Relaxed structures from a DFT study of these cases:
- bis(2,4-dimethylpentadienyl)ruthenium adsorbed on bare cubic TaN(100), distorted
- the reaction Ru(dmpd)2 → C14H21Ru* + H* (by C-H scission, on the surface's metal atoms; Ru(dmpd)2 = bis(2,4-dimethylpentadienyl)ruthenium) on bare cubic TaN(100), distorted

They can include metastable forms and reference structures, such as a clean host or a free molecule. Learned potentials proposed many of the starting structures, and made any amorphous part.

A slab (C14H22N48RuTa48), relaxed in r2SCAN+rVV10 with the first 32 atoms held:
133
Lattice="12.4087 0 0 0 12.4087 0 0 0 27.5" pbc="T T F"
N 0 0 6
N 3.102 0 6
N 6.204 0 6
N 9.306 0 6
Ta 1.551 1.551 6
Ta 4.653 1.551 6
Ta 7.755 1.551 6
Ta 10.858 1.551 6
N 0 3.102 6
N 3.102 3.102 6
N 6.204 3.102 6
N 9.306 3.102 6
Ta 1.551 4.653 6
Ta 4.653 4.653 6
Ta 7.755 4.653 6
Ta 10.858 4.653 6
N 0 6.204 6
N 3.102 6.204 6
N 6.204 6.204 6
N 9.306 6.204 6
Ta 1.551 7.755 6
Ta 4.653 7.755 6
Ta 7.755 7.755 6
Ta 10.858 7.755 6
N 0 9.306 6
N 3.102 9.306 6
N 6.204 9.306 6
N 9.306 9.306 6
Ta 1.551 10.858 6
Ta 4.653 10.858 6
Ta 7.755 10.858 6
Ta 10.858 10.858 6
N 1.503 7.762 8.044
N 4.657 1.38 8.119
N 10.838 1.391 8.115
N 1.559 1.66 8.111
N 7.79 1.723 8.093
N 7.729 4.636 8.09
N 1.719 4.719 8.092
N 4.72 4.831 8.145
N 10.652 4.902 8.131
N 10.87 7.755 8.088
Ta 3.296 9.12 8.143
Ta 6.167 9.115 8.123
N 1.702 10.648 8.116
N 10.739 10.838 8.116
N 4.7 10.871 8.113
Ta 2.975 12.391 8.119
Ta 9.107 12.367 8.125
Ta 3.262 3.141 8.16
Ta 9.443 3.141 8.152
Ta 12.376 3.178 8.158
Ta 0.007 6.108 8.18
Ta 3.271 6.416 8.171
Ta 6.232 6.402 8.157
Ta 9.074 6.41 8.163
Ta 9.1 9.13 8.172
N 7.667 10.688 8.16
Ta 0.1 12.325 8.188
Ta 6.35 12.394 8.243
Ta 6.104 3.119 8.254
Ta 0.013 9.347 8.317
N 4.749 7.754 8.956
N 7.648 7.814 8.985
Ta 1.392 1.712 10.229
Ta 4.74 1.674 10.242
Ta 7.615 1.678 10.219
Ta 10.992 1.721 10.232
Ta 1.409 4.533 10.23
Ta 7.662 4.565 10.233
Ta 10.955 4.573 10.245
Ta 10.95 7.868 10.195
Ta 10.971 10.849 10.211
Ta 1.461 10.93 10.237
N 9.326 0.045 10.325
N 3.061 0.063 10.281
Ta 4.713 4.574 10.265
N 3.052 6.133 10.302
N 9.326 6.136 10.322
N 3.103 9.391 10.336
Ta 7.727 10.987 10.329
N 9.304 3.109 10.427
Ta 1.525 7.837 10.389
N 9.356 9.401 10.352
N 6.106 0.047 10.511
N 3.096 3.123 10.464
N 12.402 6.21 10.463
N 6.174 9.393 10.532
N 12.376 0.072 10.551
N 0.016 9.388 10.7
N 6.226 6.147 10.795
Ta 4.576 10.84 10.751
N 6.182 3.119 10.935
N 12.387 3.153 11.033
Ta 4.749 7.739 10.986
Ta 7.579 7.776 11.011
H 2.39 10.852 12.538
C 1.932 7.921 12.559
Ru 6.124 9.646 12.586
H 8.988 10.42 12.609
C 3.508 11.002 12.64
H 8.1 11.985 12.695
H 3.086 5.526 12.824
C 3.428 7.674 12.756
C 8.022 10.896 12.791
C 8.803 7.759 12.901
H 9.55 8.554 12.866
H 1.625 8.884 12.976
H 3.602 12.043 12.979
H 9.287 6.792 13.059
H 1.348 7.158 13.095
H 4.747 5.968 13.256
C 3.696 6.279 13.33
C 4.237 8.673 13.506
C 4.144 10.093 13.635
H 7.023 5.942 13.671
C 7.708 7.988 13.838
C 7.386 10.549 14.055
H 3.44 6.248 14.399
C 7.171 6.708 14.437
H 4.677 8.233 14.404
C 7.265 9.179 14.457
H 6.674 0.102 14.576
H 6.233 6.844 14.972
C 4.127 10.623 15.049
C 7.151 11.648 15.049
H 7.915 6.311 15.137
H 4.451 11.662 15.103
H 6.67 9.031 15.356
H 3.091 10.589 15.411
H 8.116 11.983 15.443
H 4.726 10.023 15.737
H 6.545 11.327 15.893

A slab (C14H22N48RuTa48), relaxed in r2SCAN+rVV10 with the first 32 atoms held:
133
Lattice="12.4087 0 0 0 12.4087 0 0 0 27.5" pbc="T T F"
N 0 0 6
N 3.102 0 6
N 6.204 0 6
N 9.306 0 6
Ta 1.551 1.551 6
Ta 4.653 1.551 6
Ta 7.755 1.551 6
Ta 10.858 1.551 6
N 0 3.102 6
N 3.102 3.102 6
N 6.204 3.102 6
N 9.306 3.102 6
Ta 1.551 4.653 6
Ta 4.653 4.653 6
Ta 7.755 4.653 6
Ta 10.858 4.653 6
N 0 6.204 6
N 3.102 6.204 6
N 6.204 6.204 6
N 9.306 6.204 6
Ta 1.551 7.755 6
Ta 4.653 7.755 6
Ta 7.755 7.755 6
Ta 10.858 7.755 6
N 0 9.306 6
N 3.102 9.306 6
N 6.204 9.306 6
N 9.306 9.306 6
Ta 1.551 10.858 6
Ta 4.653 10.858 6
Ta 7.755 10.858 6
Ta 10.858 10.858 6
N 10.978 7.62 8.049
N 4.598 1.372 8.106
N 1.594 1.719 8.108
Ta 3.323 3.11 8.149
Ta 9.461 3.092 8.109
N 1.614 4.449 8.107
N 7.814 4.56 8.14
N 4.616 4.848 8.111
N 10.838 4.829 8.136
Ta 2.897 6.213 8.142
N 4.636 7.557 8.11
N 7.627 7.888 8.069
N 1.542 7.95 8.104
Ta 9.387 9.168 8.15
Ta 3.293 9.284 8.147
N 1.557 10.643 8.112
N 7.759 10.678 8.118
N 10.806 10.931 8.098
N 4.582 11.046 8.11
Ta 2.873 12.38 8.143
Ta 9.151 12.405 8.111
Ta 6.279 0.012 8.221
N 10.847 1.356 8.15
N 7.764 1.735 8.158
Ta 6.075 3.124 8.202
Ta 12.322 3.089 8.222
Ta 0.168 6.196 8.201
Ta 9.236 6.343 8.166
Ta 6.02 9.306 8.194
Ta 0.119 12.365 8.219
Ta 6.296 6.211 8.321
Ta 12.276 9.301 8.371
Ta 4.763 1.475 10.225
Ta 1.426 1.618 10.224
Ta 10.974 1.664 10.246
Ta 1.435 4.55 10.219
Ta 10.991 4.523 10.238
Ta 4.757 4.679 10.222
Ta 7.671 4.754 10.238
Ta 1.473 7.733 10.208
Ta 4.746 7.735 10.217
Ta 1.444 10.854 10.221
Ta 4.75 10.971 10.219
Ta 7.589 10.997 10.227
N 9.272 0.007 10.344
Ta 7.619 1.444 10.253
Ta 7.724 7.683 10.344
N 9.22 9.342 10.299
N 3.052 0.016 10.385
N 3.136 3.087 10.37
N 9.314 3.091 10.352
N 9.352 6.144 10.376
N 3.068 6.182 10.377
Ta 10.888 7.817 10.402
N 3.133 9.313 10.357
Ta 10.903 10.735 10.384
N 12.39 6.174 10.524
N 6.193 9.332 10.5
N 12.356 0.002 10.554
N 6.242 3.107 10.566
N 0.09 9.278 10.684
N 6.149 6.197 10.755
N 6.166 0.019 10.949
N 0.024 3.087 10.928
H 7.921 9.068 12.414
H 9.433 10.706 12.476
C 8.027 7.952 12.6
C 10.637 7.95 12.612
C 10.554 10.56 12.646
H 11.368 7.223 12.994
H 7.166 7.581 13.155
C 9.289 7.591 13.219
H 10.93 11.432 13.188
C 10.922 9.283 13.286
H 9.454 5.481 13.356
H 0.631 9.123 13.358
H 5.392 9.272 13.629
H 6.499 11.336 13.672
C 9.283 6.331 14.035
C 12.212 9.307 14.059
Ru 8.97 9.602 14.065
C 7.204 11.009 14.43
H 8.334 6.161 14.549
H 12.406 10.266 14.545
C 5.645 9.079 14.675
H 10.097 6.32 14.762
H 5.693 8.001 14.828
H 12.251 8.512 14.806
H 7.756 11.809 14.895
C 6.925 9.783 15.056
H 4.826 9.47 15.285
C 9.743 10.617 15.769
C 7.852 9.044 15.863
H 10.816 10.728 15.886
H 9.201 11.535 15.967
H 7.526 8.042 16.132
C 9.2 9.364 16.197
H 11.06 8.4 16.661
H 9.644 7.343 16.827
C 10.013 8.36 16.961
H 9.975 8.595 18.03

A slab (C14H22N48RuTa48), relaxed in r2SCAN+rVV10 with the first 32 atoms held:
133
Lattice="12.4087 0 0 0 12.4087 0 0 0 27.5" pbc="T T F"
N 0 0 6
N 3.102 0 6
N 6.204 0 6
N 9.306 0 6
Ta 1.551 1.551 6
Ta 4.653 1.551 6
Ta 7.755 1.551 6
Ta 10.858 1.551 6
N 0 3.102 6
N 3.102 3.102 6
N 6.204 3.102 6
N 9.306 3.102 6
Ta 1.551 4.653 6
Ta 4.653 4.653 6
Ta 7.755 4.653 6
Ta 10.858 4.653 6
N 0 6.204 6
N 3.102 6.204 6
N 6.204 6.204 6
N 9.306 6.204 6
Ta 1.551 7.755 6
Ta 4.653 7.755 6
Ta 7.755 7.755 6
Ta 10.858 7.755 6
N 0 9.306 6
N 3.102 9.306 6
N 6.204 9.306 6
N 9.306 9.306 6
Ta 1.551 10.858 6
Ta 4.653 10.858 6
Ta 7.755 10.858 6
Ta 10.858 10.858 6
N 4.58 1.387 8.122
N 10.784 1.453 8.129
N 7.891 1.615 8.108
N 1.631 1.668 8.128
N 1.602 4.726 8.09
N 4.726 4.736 8.121
N 7.573 4.709 8.121
N 11.006 4.756 8.113
Ta 9.276 6.039 8.131
N 1.671 7.764 8.099
N 10.632 7.754 8.103
Ta 6.026 9.141 8.09
Ta 3.273 9.15 8.133
N 1.576 10.627 8.096
N 7.498 10.733 8.116
N 10.936 10.869 8.136
Ta 9.178 12.256 8.14
Ta 2.931 12.36 8.121
Ta 6.29 0.042 8.201
Ta 3.238 3.119 8.184
Ta 6.167 3.068 8.226
Ta 12.401 3.085 8.225
Ta 9.33 3.259 8.158
Ta 3.286 6.347 8.156
Ta 0.01 6.391 8.188
Ta 6.072 6.4 8.173
N 7.785 7.741 8.199
Ta 9.195 9.423 8.231
N 4.649 10.898 8.167
Ta 0.141 12.404 8.199
Ta 12.397 9.168 8.286
N 4.651 7.773 8.951
Ta 7.623 1.666 10.222
Ta 10.972 1.693 10.25
Ta 1.432 4.52 10.229
Ta 4.734 4.509 10.242
Ta 7.66 4.505 10.243
Ta 10.995 4.521 10.241
N 9.317 6.161 10.239
Ta 11.015 7.824 10.21
Ta 10.959 10.81 10.221
Ta 1.501 10.942 10.208
N 9.349 0.032 10.328
N 3.088 0.064 10.286
Ta 1.402 1.689 10.261
Ta 4.749 1.674 10.251
N 3.086 6.103 10.294
N 3.105 9.381 10.315
Ta 7.807 10.843 10.302
N 6.155 0.005 10.438
Ta 1.559 7.85 10.411
N 6.199 9.308 10.399
N 9.438 9.329 10.445
N 3.087 3.084 10.488
N 9.311 3.087 10.474
N 0.019 6.192 10.472
N 12.359 0.049 10.551
N 6.248 6.174 10.555
Ta 7.859 7.876 10.602
Ta 4.61 10.825 10.647
N 0.052 9.369 10.669
N 6.197 3.09 11.004
N 12.402 3.118 11.043
Ta 4.794 7.655 10.951
Ru 6.159 9.514 12.464
H 9.021 10.365 12.546
H 2.482 10.862 12.512
C 8.779 7.658 12.645
C 1.954 7.918 12.576
C 3.603 10.979 12.582
H 9.227 6.666 12.747
C 3.451 7.631 12.698
H 8.109 11.909 12.737
H 3 5.511 12.819
H 9.557 8.417 12.766
C 8.05 10.816 12.756
H 3.735 12.011 12.937
H 1.698 8.895 12.996
H 4.721 5.845 13.055
H 1.374 7.176 13.141
C 3.705 6.226 13.248
H 6.949 5.813 13.279
C 4.31 8.617 13.417
C 4.239 10.042 13.55
C 7.666 7.828 13.578
C 7.439 10.361 13.995
C 7.125 6.518 14.096
H 3.585 6.208 14.341
H 4.728 8.172 14.324
C 7.294 8.978 14.31
H 7.884 6.064 14.743
H 6.205 6.625 14.668
H 6.737 12.284 14.659
C 4.225 10.55 14.972
C 7.226 11.394 15.063
H 4.567 11.582 15.05
H 6.711 8.785 15.208
H 3.183 10.531 15.318
H 8.206 11.705 15.438
H 4.8 9.926 15.659
H 6.652 11.021 15.907

A slab (C14H22N48RuTa48), relaxed in r2SCAN+rVV10 with the first 32 atoms held:
133
Lattice="12.4087 0 0 0 12.4087 0 0 0 27.5" pbc="T T F"
N 0 0 6
N 3.102 0 6
N 6.204 0 6
N 9.306 0 6
Ta 1.551 1.551 6
Ta 4.653 1.551 6
Ta 7.755 1.551 6
Ta 10.858 1.551 6
N 0 3.102 6
N 3.102 3.102 6
N 6.204 3.102 6
N 9.306 3.102 6
Ta 1.551 4.653 6
Ta 4.653 4.653 6
Ta 7.755 4.653 6
Ta 10.858 4.653 6
N 0 6.204 6
N 3.102 6.204 6
N 6.204 6.204 6
N 9.306 6.204 6
Ta 1.551 7.755 6
Ta 4.653 7.755 6
Ta 7.755 7.755 6
Ta 10.858 7.755 6
N 0 9.306 6
N 3.102 9.306 6
N 6.204 9.306 6
N 9.306 9.306 6
Ta 1.551 10.858 6
Ta 4.653 10.858 6
Ta 7.755 10.858 6
Ta 10.858 10.858 6
N 4.588 1.365 8.102
N 10.835 1.394 8.148
N 7.778 1.71 8.137
N 1.598 1.752 8.104
Ta 9.445 3.131 8.126
N 1.604 4.489 8.106
N 7.749 4.473 8.068
N 4.669 4.849 8.056
N 10.859 4.837 8.137
Ta 9.156 6.189 8.142
N 4.682 7.558 8.055
N 10.843 7.591 8.146
N 1.597 7.931 8.107
N 7.755 7.933 8.098
Ta 9.454 9.323 8.115
N 1.59 10.671 8.105
N 4.582 11.04 8.106
N 10.861 11.032 8.14
Ta 9.162 12.393 8.112
Ta 0.143 0.01 8.189
Ta 2.869 0.004 8.159
Ta 3.324 3.13 8.163
Ta 6.051 3.112 8.217
Ta 12.327 3.111 8.228
Ta 0.155 6.213 8.191
Ta 2.942 6.212 8.167
Ta 3.313 9.278 8.171
Ta 6.037 9.306 8.226
Ta 12.324 9.303 8.234
N 7.758 10.684 8.158
Ta 6.283 12.401 8.223
Ta 6.355 6.175 8.274
Ta 7.632 1.428 10.236
Ta 4.773 1.464 10.217
Ta 1.439 1.634 10.221
Ta 10.984 1.666 10.245
Ta 10.98 4.544 10.238
Ta 1.421 4.573 10.223
Ta 7.715 7.696 10.185
Ta 1.428 7.837 10.226
Ta 10.984 7.856 10.245
Ta 10.976 10.74 10.239
Ta 1.44 10.776 10.225
Ta 4.771 10.95 10.229
N 3.054 6.198 10.331
Ta 4.698 7.768 10.312
Ta 7.623 10.976 10.253
N 9.3 12.403 10.35
N 3.062 0.005 10.36
N 3.115 3.078 10.38
N 9.321 3.091 10.365
Ta 4.718 4.67 10.358
Ta 7.67 4.739 10.361
N 9.342 6.216 10.369
N 3.111 9.343 10.412
N 9.315 9.311 10.37
N 12.374 0 10.539
N 6.247 3.072 10.502
N 6.156 6.246 10.48
N 12.388 6.206 10.546
N 6.259 9.331 10.545
N 6.183 0.003 10.944
N 0.02 3.1 10.921
N 0.018 9.308 10.916
H 5.938 7.638 12.476
C 4.821 4.855 12.584
C 7.459 4.944 12.626
H 7.643 6.087 12.57
C 4.811 7.491 12.593
H 4.105 4.127 12.99
H 8.302 4.524 13.182
C 6.168 4.573 13.24
C 4.462 6.21 13.188
H 4.398 8.327 13.157
H 6.021 2.452 13.303
H 2.354 6.014 13.341
H 8.149 9.047 13.678
H 6.075 10.119 13.676
C 6.186 3.279 14.01
C 3.207 6.198 14.014
Ru 6.481 6.535 14.038
C 7.85 8.316 14.424
H 7.136 3.087 14.512
H 3.025 7.144 14.528
H 5.376 3.231 14.741
H 3.213 5.384 14.741
C 5.889 9.832 14.714
H 8.672 7.793 14.883
H 4.812 9.757 14.869
C 6.62 8.56 15.065
H 6.264 10.643 15.345
C 7.523 5.755 15.725
H 7.661 4.683 15.821
H 8.43 6.315 15.923
C 5.91 7.606 15.867
C 6.263 6.261 16.175
H 4.906 7.909 16.154
H 5.353 4.37 16.621
H 4.258 5.755 16.811
C 5.286 5.412 16.934
H 5.525 5.444 18.002

A slab (C14H22N48RuTa48), relaxed in r2SCAN+rVV10 with the first 32 atoms held:
133
Lattice="12.4087 0 0 0 12.4087 0 0 0 27.5" pbc="T T F"
N 0 0 6
N 3.102 0 6
N 6.204 0 6
N 9.306 0 6
Ta 1.551 1.551 6
Ta 4.653 1.551 6
Ta 7.755 1.551 6
Ta 10.858 1.551 6
N 0 3.102 6
N 3.102 3.102 6
N 6.204 3.102 6
N 9.306 3.102 6
Ta 1.551 4.653 6
Ta 4.653 4.653 6
Ta 7.755 4.653 6
Ta 10.858 4.653 6
N 0 6.204 6
N 3.102 6.204 6
N 6.204 6.204 6
N 9.306 6.204 6
Ta 1.551 7.755 6
Ta 4.653 7.755 6
Ta 7.755 7.755 6
Ta 10.858 7.755 6
N 0 9.306 6
N 3.102 9.306 6
N 6.204 9.306 6
N 9.306 9.306 6
Ta 1.551 10.858 6
Ta 4.653 10.858 6
Ta 7.755 10.858 6
Ta 10.858 10.858 6
Ta 9.146 0.004 8.113
N 4.593 1.375 8.108
N 1.608 1.741 8.104
N 7.755 1.727 8.143
Ta 3.313 3.131 8.143
Ta 9.448 3.103 8.118
N 1.597 4.486 8.111
N 7.765 4.51 8.085
N 10.851 4.821 8.117
N 4.654 4.873 8.102
Ta 2.911 6.228 8.143
Ta 9.157 6.237 8.122
N 4.659 7.561 8.11
N 10.882 7.593 8.1
N 7.732 7.931 8.121
N 1.561 7.952 8.115
Ta 3.294 9.294 8.139
Ta 9.453 9.27 8.121
N 1.564 10.659 8.114
N 7.761 10.689 8.135
N 4.592 11.04 8.107
N 10.836 11.018 8.127
Ta 2.88 12.401 8.148
Ta 0.133 -0.001 8.202
Ta 6.28 0.003 8.223
N 10.839 1.375 8.155
Ta 6.073 3.127 8.222
Ta 12.326 3.093 8.224
Ta 0.139 6.221 8.218
Ta 6.059 9.306 8.219
Ta 6.364 6.206 8.319
Ta 12.282 9.285 8.294
Ta 7.627 1.429 10.244
Ta 4.765 1.469 10.223
Ta 1.441 1.611 10.223
Ta 10.984 1.641 10.249
Ta 10.997 4.51 10.227
Ta 1.437 4.554 10.222
Ta 4.725 4.612 10.203
Ta 1.454 7.742 10.215
Ta 4.713 7.789 10.205
Ta 1.454 10.827 10.214
Ta 10.957 10.752 10.22
Ta 4.759 10.938 10.221
Ta 7.613 10.972 10.235
N 9.325 3.083 10.346
N 9.354 6.202 10.278
Ta 7.667 7.658 10.33
N 9.273 9.321 10.281
N 9.294 12.405 10.346
N 3.063 0.003 10.381
N 3.132 3.078 10.399
Ta 7.699 4.754 10.392
N 3.059 6.189 10.362
Ta 10.906 7.817 10.375
N 3.129 9.318 10.386
N 12.391 6.166 10.539
N 6.241 3.083 10.554
N 6.077 6.2 10.61
N 6.22 9.326 10.56
N 12.373 12.401 10.577
N 0.067 9.304 10.734
N 6.171 0.001 10.927
N 0.025 3.08 10.923
H 9.534 10.352 12.399
H 9.2 4.891 12.639
C 8.108 4.993 12.57
C 10.511 7.652 12.64
H 10.486 6.555 12.768
H 5.557 5.57 12.895
C 7.922 7.681 12.873
H 7.702 4.136 13.123
C 9.255 8.303 13.075
H 7.111 8.372 13.119
C 7.593 6.243 13.234
H 11.367 8.067 13.18
C 9.316 9.781 13.318
C 6.156 6.051 13.68
H 8.378 10.169 13.718
H 5.666 6.989 13.949
H 10.116 10.01 14.025
H 6.129 5.395 14.553
Ru 8.93 7.001 14.666
H 11.782 5.185 15.117
H 9.663 4.331 15.603
H 12.301 6.806 15.607
H 6.683 8.043 15.842
C 11.726 5.931 15.912
C 9.304 5.266 16.019
H 7.84 10.149 15.957
C 7.552 7.459 16.147
C 10.288 6.266 16.221
C 8.732 8.251 16.421
H 9.568 10.252 16.35
C 10.001 7.628 16.542
H 10.858 8.291 16.63
C 8.633 9.739 16.583
H 8.438 5.169 16.657
H 12.202 5.497 16.797
H 7.278 6.631 16.794
H 8.372 9.973 17.62

A slab (C14H22N48RuTa48), relaxed in r2SCAN+rVV10 with the first 32 atoms held:
133
Lattice="12.4087 0 0 0 12.4087 0 0 0 27.5" pbc="T T F"
N 0 0 6
N 3.102 0 6
N 6.204 0 6
N 9.306 0 6
Ta 1.551 1.551 6
Ta 4.653 1.551 6
Ta 7.755 1.551 6
Ta 10.858 1.551 6
N 0 3.102 6
N 3.102 3.102 6
N 6.204 3.102 6
N 9.306 3.102 6
Ta 1.551 4.653 6
Ta 4.653 4.653 6
Ta 7.755 4.653 6
Ta 10.858 4.653 6
N 0 6.204 6
N 3.102 6.204 6
N 6.204 6.204 6
N 9.306 6.204 6
Ta 1.551 7.755 6
Ta 4.653 7.755 6
Ta 7.755 7.755 6
Ta 10.858 7.755 6
N 0 9.306 6
N 3.102 9.306 6
N 6.204 9.306 6
N 9.306 9.306 6
Ta 1.551 10.858 6
Ta 4.653 10.858 6
Ta 7.755 10.858 6
Ta 10.858 10.858 6
Ta 2.897 0.012 8.148
N 4.595 1.376 8.115
N 10.847 1.379 8.111
N 7.768 1.709 8.139
N 1.537 1.751 8.094
Ta 9.452 3.119 8.133
N 1.524 4.451 8.055
N 7.741 4.466 8.131
N 4.614 4.823 8.097
N 10.866 4.824 8.075
Ta 9.168 6.165 8.126
N 4.602 7.552 8.104
N 10.827 7.598 8.135
N 1.615 7.934 8.1
N 7.787 7.911 8.146
Ta 9.452 9.333 8.114
N 1.615 10.668 8.111
N 7.744 10.681 8.147
N 4.613 11.039 8.103
Ta 9.159 12.387 8.113
Ta 6.282 0 8.236
Ta 3.269 3.111 8.16
Ta 6.043 3.088 8.193
Ta 0.152 6.186 8.208
Ta 2.876 6.166 8.165
Ta 6.288 6.199 8.226
Ta 3.333 9.299 8.157
Ta 6.064 9.29 8.189
Ta 12.329 9.313 8.225
N 10.863 11.035 8.157
Ta 0.147 12.403 8.224
Ta 12.252 3.14 8.299
Ta 7.616 1.439 10.237
Ta 1.48 1.465 10.205
Ta 4.766 1.464 10.23
Ta 10.921 1.631 10.215
Ta 4.784 4.723 10.219
Ta 7.635 4.762 10.234
Ta 7.629 7.641 10.243
Ta 4.767 7.665 10.22
Ta 1.423 7.841 10.215
Ta 10.978 7.877 10.233
Ta 1.432 10.77 10.233
Ta 4.756 10.936 10.224
Ta 7.622 10.968 10.243
N 3.138 3.091 10.332
N 9.26 3.094 10.333
N 9.307 9.307 10.349
Ta 10.982 10.739 10.255
Ta 10.952 4.54 10.404
Ta 1.515 4.634 10.403
N 3.098 6.238 10.352
N 9.291 6.207 10.356
N 3.135 9.298 10.354
N 3.068 12.372 10.425
N 9.287 12.397 10.352
N 0.107 3.037 10.547
N 6.221 3.091 10.541
N 12.356 6.228 10.479
N 6.232 9.306 10.541
N 12.359 12.384 10.59
N 6.186 6.202 10.915
N 0.018 9.301 10.932
N 6.18 12.401 10.922
H 10.164 1.443 12.401
C 1.669 4.839 12.6
C 10.916 4.38 12.664
H 2.679 5.197 12.836
H 1.035 5.709 12.818
H 9.889 4.612 12.972
H 11.568 5.231 12.97
H 3.352 2.786 13.206
C 11.348 3.09 13.269
C 10.328 1.997 13.356
C 0.308 2.728 13.438
C 1.402 3.661 13.524
H 9.339 2.382 13.619
H 0.486 1.715 13.805
C 2.694 3.068 14.045
H 10.623 1.228 14.07
H 3.241 3.796 14.648
H 2.526 2.181 14.658
H 11.198 7.494 14.762
Ru 12.197 4.211 14.881
H 9.709 6.643 15.211
H 0.889 6.85 15.51
C 10.675 6.992 15.579
C 0.524 5.968 16.028
C 11.519 5.868 16.133
H 10.933 1.325 16.392
H 9.507 2.384 16.395
H 10.496 7.742 16.356
H 0.753 2.201 16.491
H 9.737 4.744 16.527
C 0.424 3.234 16.607
C 10.822 4.697 16.558
C 11.399 3.399 16.678
C 10.489 2.216 16.841
H 1.186 5.608 16.801
H 1.081 3.806 17.253
H 10.346 1.997 17.904

A slab (C14H22N48RuTa48), relaxed in r2SCAN+rVV10 with the first 32 atoms held:
133
Lattice="12.4087 0 0 0 12.4087 0 0 0 27.5" pbc="T T F"
N 0 0 6
N 3.102 0 6
N 6.204 0 6
N 9.306 0 6
Ta 1.551 1.551 6
Ta 4.653 1.551 6
Ta 7.755 1.551 6
Ta 10.858 1.551 6
N 0 3.102 6
N 3.102 3.102 6
N 6.204 3.102 6
N 9.306 3.102 6
Ta 1.551 4.653 6
Ta 4.653 4.653 6
Ta 7.755 4.653 6
Ta 10.858 4.653 6
N 0 6.204 6
N 3.102 6.204 6
N 6.204 6.204 6
N 9.306 6.204 6
Ta 1.551 7.755 6
Ta 4.653 7.755 6
Ta 7.755 7.755 6
Ta 10.858 7.755 6
N 0 9.306 6
N 3.102 9.306 6
N 6.204 9.306 6
N 9.306 9.306 6
Ta 1.551 10.858 6
Ta 4.653 10.858 6
Ta 7.755 10.858 6
Ta 10.858 10.858 6
N 1.488 7.757 8.045
N 4.645 1.393 8.13
N 10.845 1.405 8.113
N 1.576 1.644 8.106
N 7.753 1.744 8.111
Ta 9.441 3.145 8.144
N 7.721 4.623 8.095
N 1.721 4.714 8.086
N 4.712 4.85 8.123
N 10.637 4.902 8.145
Ta 6.231 6.402 8.141
N 10.854 7.734 8.081
Ta 6.173 9.125 8.14
N 1.669 10.631 8.099
N 10.726 10.845 8.097
Ta 2.99 12.35 8.122
Ta 9.103 12.389 8.089
Ta 3.276 3.143 8.154
Ta 12.375 3.172 8.159
Ta 12.407 6.082 8.18
Ta 3.261 6.421 8.157
Ta 9.066 6.407 8.151
Ta 3.284 9.111 8.161
Ta 9.078 9.142 8.173
N 7.66 10.717 8.233
N 4.703 10.863 8.177
Ta 0.084 12.32 8.188
Ta 6.073 3.134 8.283
Ta 12.4 9.323 8.302
Ta 6.327 12.384 8.322
N 4.748 7.736 8.957
N 7.649 7.804 8.986
N 9.364 0.061 10.239
Ta 4.731 1.445 10.247
Ta 7.661 1.497 10.221
Ta 1.388 1.71 10.231
Ta 10.996 1.723 10.226
Ta 1.398 4.541 10.222
Ta 4.68 4.535 10.235
Ta 7.684 4.639 10.225
Ta 10.941 7.873 10.188
Ta 1.445 10.946 10.204
Ta 10.938 10.866 10.185
Ta 10.957 4.558 10.25
N 3.035 6.121 10.276
N 9.307 6.13 10.343
N 3.067 9.386 10.321
N 9.337 9.382 10.347
N 3.016 0.046 10.38
N 3.11 3.079 10.428
N 9.276 3.102 10.391
Ta 1.51 7.846 10.38
Ta 4.677 10.904 10.423
N 12.391 6.211 10.456
N 6.186 9.351 10.491
N 12.366 0.076 10.554
N 6.206 3.037 10.687
N 0.017 9.402 10.684
Ta 7.745 10.885 10.694
N 6.234 12.407 10.719
N 6.196 6.087 10.838
N 12.395 3.155 11.049
Ta 4.75 7.616 10.986
Ta 7.614 7.715 11.02
H 3.281 10.591 12.305
C 1.953 7.918 12.545
Ru 6.063 9.469 12.57
C 8.74 11.226 12.639
H 2.781 5.356 12.68
H 9.613 10.565 12.715
C 3.391 7.448 12.757
H 9.675 8.564 12.764
H 9.08 12.257 12.76
C 8.855 7.851 12.87
H 1.817 8.946 12.898
C 4.207 10.709 12.892
H 1.262 7.296 13.135
H 9.255 6.88 13.175
H 4.436 5.576 13.28
C 3.426 6.01 13.276
H 4.279 11.72 13.297
H 6.722 0.414 13.49
C 4.338 8.267 13.54
C 7.666 10.889 13.581
C 7.771 8.307 13.767
C 4.394 9.661 13.889
H 6.993 6.312 14.116
C 7.447 9.631 14.211
C 7.079 12.111 14.242
H 3.057 5.968 14.311
H 4.811 7.67 14.319
C 7.3 7.196 14.683
H 7.855 0.213 14.824
H 6.25 11.879 14.905
H 6.912 9.674 15.155
H 8.135 6.892 15.323
H 6.474 7.493 15.328
C 4.366 10 15.354
H 4.715 11.009 15.57
H 3.33 9.937 15.703
H 4.941 9.288 15.951
